Relaxed structures: Mo2CrPtN

In Mo2CrPtN, every Pt atom was replaced by Ni, Rh or Pd. Each began in the structure of Mo2CrPtN, and the atoms and the lattice relaxed within its symmetry.

Mo2CrPtN (P4/mmm), spin-polarized, relaxed in LDA (GPAW):
{"group": "P4/mmm", "cell": {"a": 4.012, "c": 3.816}, "sites": [["Cr", "1a", 0, 0, 0], ["Mo", "2e", 0, 0.5, 0.5], ["N", "1b", 0, 0, 0.5], ["Pt", "1c", 0.5, 0.5, 0]]}

Mo2CrPdN (P4/mmm), spin-polarized, relaxed in LDA (GPAW):
{"group": "P4/mmm", "cell": {"a": 4.018, "c": 3.797}, "sites": [["Cr", "1a", 0, 0, 0], ["Mo", "2e", 0, 0.5, 0.5], ["N", "1b", 0, 0, 0.5], ["Pd", "1c", 0.5, 0.5, 0]]}

Mo2CrNiN (P4/mmm), held on the lattice of Mo2CrPtN, spin-polarized, relaxed in PBEsol (VASP):
{"group": "P4/mmm", "cell": {"a": 4.044, "c": 3.848}, "sites": [["Cr", "1a", 0, 0, 0], ["Mo", "2e", 0, 0.5, 0.5], ["N", "1b", 0, 0, 0.5], ["Ni", "1c", 0.5, 0.5, 0]]}
